Relaxed surfaces of Ga2GeTe (I-42d)

Miller indices refer to the conventional cell with roughly a = 6.0 Å, c = 12.1 Å. A slab's termination, or an adsorbate's site, needn't be the most stable one. Unless it was free, the lattice is the bulk crystal's, which may come from another functional.

A (110) slab with O added as an adsorbate (8 Ga, 4 Ge, 1 O and 4 Te atoms), relaxed in r2SCAN+rVV10 with the first 8 atoms held:
17
Lattice="7.2732 0 0 -2.4322 6.8545 0 0 0 20.9268" pbc="T T F"
Ge 6.104 3.252 5.613
Te 3.598 0.096 5.937
Ga -1.031 5.533 6.475
Ga 3.932 2.722 6.624
Ga 0.005 2.791 7.77
Te 7.17 0.064 8.218
Ge 2.292 3.553 8.189
Ga 2.153 5.987 8.271
Ga 3.31 2.588 10.198
Te 6.002 3.37 10.217
Ge 3.596 0.157 10.302
Ga -1.105 6.066 10.444
O 4.738 6.403 11.553
Ga 2.67 6.34 12.135
Ga 0.063 2.467 12.477
Te 2.501 3.613 12.545
Ge 7.125 0.1 13.403

A (110) slab (8 Ga, 4 Ge and 4 Te atoms), relaxed in r2SCAN+rVV10 with the first 8 atoms held:
16
Lattice="7.2732 0 0 -2.4322 6.8545 0 0 0 20.9268" pbc="T T F"
Ge 6.104 3.252 5.613
Te 3.598 0.096 5.937
Ga -1.031 5.533 6.475
Ga 3.932 2.722 6.624
Ga 0.005 2.791 7.77
Te 7.17 0.064 8.218
Ge 2.292 3.553 8.189
Ga 2.153 5.987 8.271
Ge 3.494 0.111 10.237
Ga 3.357 2.543 10.154
Te 5.944 3.483 10.206
Ga -1.227 6.207 10.664
Ga 2.693 6.124 11.809
Ga 0.152 2.089 11.954
Te 2.36 3.494 12.486
Ge 4.865 6.661 12.819
